Relaxed structures: amorphous Si20Ge18S62

A learned potential made each cell by melting and quenching, and set its density. DFT then relaxed only the atoms.

A cell of the glass (Ge14S49Si16), relaxed in r2SCAN-D3:
79
Lattice="13.2384 0 0 0 13.2384 0 0 0 13.2384" pbc="T T T"
S 7.141 10.028 0.146
Ge 10.861 12.574 0.123
S 12.155 9.653 0.182
S 1.906 8.246 0.327
Si 9.697 5.539 0.555
S 2.39 3.221 0.688
Ge 3.056 10.361 1.149
Si 3.626 1.623 1.405
S 9.617 7.472 1.509
S 11.888 0.875 1.722
S 5.593 2.253 1.981
Ge 0.087 8.655 1.97
Ge 7.715 12.553 1.994
S 9.967 11.415 2.102
S 9.24 4.398 2.364
S 1.127 10.796 2.689
S 4.152 9.431 3.001
Si 10.564 0.017 3.066
S 2.999 0.617 3.166
S 8.743 1.075 3.219
S 12.954 5.063 3.169
Si 9.038 6.407 3.261
Ge 4.882 1.51 3.992
S 2.945 4.499 4.068
S 7.226 6.916 4.136
Si 2.482 9.962 4.141
Ge 11.082 4.065 4.175
Si 0.92 4.157 4.612
S 0.292 2.105 4.832
S 10.377 6.365 4.927
S 5.961 13.064 4.867
S 8.457 10.515 4.974
S 11.331 12.904 5.043
S 1.573 8.359 5.252
Ge 4.035 3.202 5.542
S 2.806 11.324 5.759
S 8.247 2.981 5.891
Ge 9.385 12.323 5.919
Ge 7.621 0.802 6.059
Ge 8.232 6.179 6.153
S 0.668 4.702 6.694
Si 0.924 2.581 6.808
S 5.211 4.601 6.802
Si 1.84 9.767 6.829
S 2.927 1.917 7.011
Si 8.112 10.103 7.053
Ge 6.843 3.278 7.616
S 6.11 10.291 7.585
S 8.615 8.108 7.655
S 0.059 10.387 7.839
S 9.519 11.482 7.958
S 6.572 1.146 8.082
Ge 6.19 8.047 8.287
S 13.106 1.559 8.358
S 2.892 8.969 8.516
S 6.993 4.579 9.472
Si 1.103 9.583 9.507
S 10.206 6.077 9.949
Si 0.677 2.515 10.092
S 0.13 4.589 10.199
S 2.79 2.578 10.342
S 0.072 8.018 10.513
Si 8.787 4.612 10.587
S 10.111 2.93 10.71
S 6.518 8.188 10.651
S 6.031 11.913 10.876
Si 11.403 4.625 10.965
S 9.41 10.684 11.066
S 1.434 10.884 11.165
S 0.145 1.412 11.826
Ge 5.238 9.898 11.793
Ge 8.577 8.634 11.872
Si 7.76 11.601 11.999
Si 0.554 9.22 12.208
Si 2.201 1.892 12.279
S 8.013 5.116 12.544
S 3.468 0.329 12.945
S 8.4 0.166 12.995
S 11.652 5.156 13.045

A cell of the glass (Ge15S50Si16), relaxed in r2SCAN-D3:
81
Lattice="13.3491 0 0 0 13.3491 0 0 0 13.3491" pbc="T T T"
S 8.443 0.659 0.075
S 12.963 8.226 0.118
Si 1.011 6.624 0.493
S 2.968 7.351 1.025
S 3.73 2.519 1.206
S 9.932 7.027 1.21
S 0.491 1.437 1.466
S 9.698 10.409 1.71
Si 11.975 7.321 1.78
S 13.043 11.412 1.802
S 13.25 5.603 1.997
Ge 1.951 10.752 2.033
S 10.799 0.671 2.407
Si 2.406 1.416 2.421
Si 12.807 13.304 2.624
S 7.043 2.724 2.676
S 6.905 6.069 2.679
S 3.22 12.803 2.769
Ge 9.607 12.234 2.994
Si 8.918 6.646 3.073
S 7.428 12.572 3.202
S 12.105 8.365 3.616
Si 10.303 9.536 3.573
Si 7.577 4.409 3.84
S 9.666 4.871 3.98
Ge 7.174 1.159 4.235
S 2.349 2.653 4.17
S 8.768 8.314 4.394
S 1.616 10.251 4.395
S 0.104 13.251 4.682
S 10.493 11.26 4.806
Ge 2.828 12.156 5.156
S 5.242 1.018 5.347
Si 0.734 1.859 5.29
Ge 3.147 8.735 5.434
S 4.842 10.488 5.418
S 12.452 3.186 5.536
S 8.87 1.666 5.588
S 6.649 4.445 5.767
S 0.707 6.541 6.318
Si 7.861 3.063 6.866
S 7.449 12.2 6.998
S 11.794 9.355 7.157
Si 6.01 0.406 7.259
S 1.248 1.532 7.346
Si 12.673 2.419 7.532
Ge 12.055 6.864 7.534
Ge 5.63 10.965 7.489
S 2.354 9.389 7.642
S 9.329 4.211 7.889
Si 1.71 7.386 7.953
S 11.087 1.07 8.055
Ge 9.899 10.355 8.198
S 6.657 2.121 8.342
S 8.32 8.263 8.344
S 4.462 12.723 8.314
S 3.4 6.156 8.388
Si 10.498 2.838 9.106
S 12.427 3.846 9.078
Ge 6.353 9.112 9.121
Ge 13.111 9.827 9.09
S 0.149 7.421 9.458
Ge 4.501 7.508 9.809
S 10.853 9.998 10.407
S 7.499 12.981 10.483
Ge 8.93 8.299 10.758
S 9.711 2.564 11.008
S 12.994 13.043 10.994
S 3.056 8.682 11.08
S 7.072 9.667 11.125
Ge 9.478 0.271 11.419
S 2.431 1.282 11.499
S 5.073 6.144 11.539
S 5.737 2.402 11.867
S 1.586 5.55 12.108
Ge 11.318 11.889 12.066
Si 6.709 0.512 12.228
Si 3.245 6.917 12.291
Ge 1.38 12.807 12.418
Si 4.122 1.365 12.758
S 5.062 12.823 13.124

A cell of the glass (Ge14S49Si16), relaxed in r2SCAN-D3:
79
Lattice="13.2384 0 0 0 13.2384 0 0 0 13.2384" pbc="T T T"
S 8.593 11.099 0.118
S 1.38 12.236 0.418
Ge 8.593 0.213 0.525
Si 1.621 4.725 0.5
S 9.732 5.534 0.555
S 1.576 2.651 0.863
Ge 12.59 2.561 1.044
Si 11.77 5.732 1.04
S 4.873 7.826 1.126
S 6.512 0.298 1.614
Si 1.082 7.637 1.649
S 12.2 7.696 1.816
S 12.203 0.687 2.225
S 6.779 5.321 2.201
S 1.883 5.798 2.335
S 12.011 4.188 2.497
Ge 8.9 4.493 2.577
Ge 3.977 8.911 2.785
S 1.809 9.095 3.05
S 7.576 8.865 3.14
S 2.471 0.048 3.4
Si 7.408 6.741 3.627
Ge 8.862 1.985 3.684
Si 0.449 0.663 3.768
S 9.299 6.043 4.238
Ge 5.869 9.047 4.535
S 0.894 2.492 4.764
S 5.587 12.731 4.845
S 10.737 2.346 4.961
S 12.781 12.428 5.04
Si 2.704 1.388 5.069
S 5.825 6.887 5.091
S 4.369 2.628 5.179
S 7.633 2.726 5.661
S 2.002 10.198 6.093
Ge 5.789 11.019 6.153
Ge 5.749 1.243 6.498
Si 1.013 12.066 6.544
Si 9.555 2.618 6.671
S 2.483 0.33 6.962
S 7.811 11.39 6.967
Ge 3.775 10.173 7.469
S 4.463 8.053 7.736
S 10.103 4.308 7.866
S 9.541 8.495 8.12
S 9.827 1.134 8.168
Ge 13.17 7.502 8.173
S 12.991 11.907 8.244
Ge 8.411 10.254 8.798
Ge 0.318 9.941 9.184
Si 10.574 2.801 9.312
Si 3.303 8.043 9.521
S 1.712 6.745 9.616
S 2.804 10.206 9.571
S 11.785 6.496 9.748
S 12.643 2.704 9.932
Si 9.903 7.424 9.98
S 9.7 11.635 9.954
S 6.793 10.152 10.327
S 8.277 6.134 10.363
S 1.772 0.002 10.63
S 4.686 7.751 11.125
S 9.699 2.894 11.279
S 12.952 10.291 11.323
Si 8.123 11.485 11.371
S 7.262 0.283 11.532
S 9.97 8.574 11.745
Si 0.277 12.276 11.818
Ge 11.715 2.174 11.911
S 11.596 13.167 11.97
Ge 8.138 7.313 12.356
Si 2.947 12.906 12.382
S 4.119 1.426 12.644
S 3.359 5.071 12.57
S 13.093 5.3 12.643
S 4.522 11.46 12.588
Si 3.503 7.189 12.795
S 1.674 8.223 12.923
Si 5.645 13.235 12.993

A cell of the glass (Ge14S49Si16), relaxed in r2SCAN-D3:
79
Lattice="13.2384 0 0 0 13.2384 0 0 0 13.2384" pbc="T T T"
S 9.081 1.899 0.278
Ge 11.156 11.095 0.474
Ge 1.794 11.955 0.484
S 5.505 1.84 0.676
S 7.124 8.836 0.691
S 3.593 10.473 0.745
Si 3.534 2.618 0.869
Si 8.406 10.526 0.91
S 11.854 13.083 1.102
Ge 12.979 4.183 1.222
Ge 10.61 3.189 1.323
S 7.094 12.089 1.459
Ge 8.733 4.934 1.554
S 2.217 1.222 1.789
S 1.725 7.853 1.789
Ge 8.544 0.473 2.02
S 3.242 4.286 2.117
S 10.062 10.197 2.216
S 12.154 5.916 2.448
Si 2.442 9.817 2.367
S 0.875 11.208 2.485
Ge 6.593 1.863 2.62
Si 6.969 8.041 2.666
Ge 1.386 3.104 2.84
S 7.03 4.069 2.886
S 5.043 7.174 2.862
Ge 10.755 0.12 3.12
S 8.706 6.783 3.054
Si 0.344 7.264 3.271
S 11.004 2.393 3.374
S 12.294 8.721 4.171
S 5.047 1.022 4.264
S 6.909 9.44 4.25
S 3.336 9.997 4.31
Si 4.929 8.606 4.455
Ge 8.302 4.911 4.877
S 1.328 6.607 5.062
Ge 11.765 12.168 5.245
Ge 0.924 3.085 5.482
S 6.15 5.115 5.553
S 3.108 3.996 5.737
S 9.74 11.06 5.691
S 1.893 0.917 5.751
S 8.225 1.191 5.782
Si 3.639 2.019 5.894
Si 13.1 7.877 5.945
Si 6.223 0.588 6.076
S 11.403 0.992 6.364
S 4.531 7.975 6.455
S 6.529 11.831 6.716
Si 8.591 12.474 6.695
Si 6.125 6.662 6.957
S 11.751 6.809 7.203
S 8.039 7.605 7.186
S 0.509 9.368 7.323
S 4.996 1.599 7.475
Si 11.02 0.585 8.383
Si 12.428 8.272 8.601
S 9.218 12.726 8.722
S 5.784 5.958 8.926
Si 7.704 6.861 9.153
S 10.859 2.433 9.449
S 12.772 13.048 9.362
S 1.019 3.253 9.535
S 10.85 9.387 9.533
S 9.269 5.584 9.828
Si 12.775 1.806 10.108
S 0.17 7.477 10.318
S 7.587 8.271 10.744
Ge 11.788 8.57 11.375
Si 1.253 3.325 11.659
Ge 8.821 6.694 11.708
S 3.31 2.911 11.994
S 13.173 1.737 12.196
S 9.395 11.06 12.329
S 0.547 5.111 12.577
S 10.589 7.362 12.835
S 12.827 9.988 12.755
S 7.51 5.437 13.003

A cell of the glass (Ge15S50Si16), relaxed in r2SCAN-D3:
81
Lattice="13.3491 0 0 0 13.3491 0 0 0 13.3491" pbc="T T T"
S 8.799 7.524 0.203
Ge 4.61 2.988 0.479
Si 12.71 5.086 0.516
Si 1.895 4.007 0.579
S 2.815 8.279 0.568
S 1.346 11.631 0.823
Si 10.178 6.04 0.916
S 11.245 11.03 1.328
S 3.668 4.871 1.364
S 12.055 6.923 1.372
Si 2.375 9.989 1.768
S 0.256 3.788 1.94
S 10.287 1.077 2.078
S 6.903 0.349 2.217
Si 13.188 11.102 2.236
Ge 8.195 7.339 2.342
S 6.022 7.675 2.526
Ge 5.257 1.798 2.614
S 9.074 5.336 2.629
Si 10.883 12.554 2.783
S 4.047 10.646 2.865
S 0.735 9.325 3.01
Ge 7.746 10.638 3.043
S 9.394 8.839 3.529
Ge 8.558 0.961 3.648
S 3.465 0.867 3.814
S 12.762 12.544 3.76
S 6.093 3.378 4.031
Ge 2.526 11.915 4.176
S 9.317 12.091 4.263
Si 5.928 8.013 4.645
S 3.92 7.523 5.056
Ge 9.414 3.036 5.191
S 6.575 10.011 5.153
S 7.416 6.8 5.601
S 6.463 0.276 5.79
Si 4.317 0.449 5.775
S 0.293 6.355 5.797
Si 6.134 2.373 5.918
Ge 8.685 8.874 5.907
S 3.408 12.07 6.405
S 10.547 1.487 6.497
S 11.828 9.378 6.476
S 4.192 2.317 6.816
S 7.629 3.35 7.053
Ge 6.023 5.268 7.075
Si 13.332 8.079 7.059
S 10.575 5.077 7.172
Ge 3.435 8.06 7.2
S 1.678 9.383 7.181
Si 12.677 5.456 7.471
Ge 11.174 3.032 7.922
S 0.007 3.515 8.035
S 9.903 11.694 8.165
S 3.254 6.194 8.399
S 5.142 8.906 8.371
Ge 10.501 9.397 8.574
S 12.939 7.013 8.893
S 12.851 0.174 9.237
S 6.69 5.87 9.206
Si 4.947 7.041 9.436
Si 11.379 12.034 9.624
Ge 8.871 0.876 9.895
S 10.343 2.841 9.986
S 6.077 12.274 10.028
S 12.129 10.157 10.129
S 5.065 2.369 10.314
Ge 12.12 1.356 11.094
S 3.192 10.39 11.106
Si 5.839 0.674 11.25
S 10.373 12.989 11.338
S 4.498 6.953 11.522
Si 4.988 11.406 11.648
Ge 6.397 3.521 11.873
S 7.676 1.431 12.089
Si 4.086 8.891 12.323
S 0.914 5.226 12.443
S 5.942 9.863 12.762
S 4.685 13.141 12.827
S 10.816 4.416 13.073
S 2.584 2.159 13.194

A cell of the glass (Ge14S50Si16), relaxed in r2SCAN-D3:
80
Lattice="13.296 0 0 0 13.296 0 0 0 13.296" pbc="T T T"
Si 6.865 8.171 0.032
Si 6.684 2.541 0.271
S 11.168 5.294 0.672
S 2.785 0.469 0.752
S 7.942 4.141 0.822
Si 4.204 1.974 1.192
S 13.186 2.469 1.572
S 6.118 1.275 1.861
Si 1.7 1.585 2.222
S 6.805 8.445 2.186
S 10.435 8.554 2.259
Si 10.899 6.47 2.414
S 3.161 3.101 2.643
S 10.995 13.28 2.636
Si 8.616 7.862 3.142
Ge 12.446 1.474 3.42
S 9.128 5.814 3.42
S 12.72 6.004 3.404
S 8.564 11.411 3.39
S 1.08 0.407 3.88
Si 9.75 12.898 4.31
Ge 2.354 8.221 4.728
Ge 5.743 4.189 4.86
S 4.894 6.331 4.903
S 5.539 10.834 5.045
S 11.965 2.804 5.073
Si 7.64 10.455 5.063
S 8.827 1.228 5.152
S 8.301 8.453 5.176
S 0.021 9.002 5.24
Si 12.892 6.996 5.306
Ge 3.897 0.89 5.636
S 1.478 5.937 5.699
S 11.412 12.282 5.698
S 3.716 3.184 6.021
Ge 10.721 1.497 6.541
S 11.275 6.428 6.61
S 5.95 0.678 6.768
Si 6.102 11.908 6.82
S 3.163 8.795 6.871
S 6.76 4.491 7.038
Ge 5.724 6.75 7.004
S 8.145 11.288 6.951
Ge 2.29 6.928 7.588
Ge 11.374 11.482 7.82
S 2.831 0.608 7.899
S 0.353 11.51 8.03
Ge 0.49 0.744 8.05
Ge 4.871 3.489 8.082
Si 12.314 6.04 8.425
S 12.667 3.911 8.517
S 5.181 10.996 8.51
S 3.864 5.769 8.584
S 10.735 9.567 8.74
S 0.586 7.346 8.977
S 8.025 1.683 9.066
Ge 3.855 12.543 9.389
S 10.591 12.755 9.449
S 11.004 6.167 10.152
Si 0.671 11.895 10.192
S 0.531 0.669 10.4
Ge 7.059 13.248 10.405
Si 11.955 4.251 10.507
Si 10.857 10.876 10.491
Ge 7.63 10.332 10.645
S 2.59 11.111 10.555
S 7.476 4.552 10.666
S 4.9 0.604 10.759
Si 8.616 2.743 10.765
S 10.663 2.796 11.385
S 12.758 10.707 11.461
S 0.296 4.432 11.792
S 9.501 10.58 12.032
S 7.972 1.301 12.31
S 6.194 9.979 12.479
Si 7.436 5.545 12.568
Ge 12.758 6.395 12.747
S 8.692 7.269 12.661
S 4.812 3.142 12.801
S 5.566 6.521 12.826
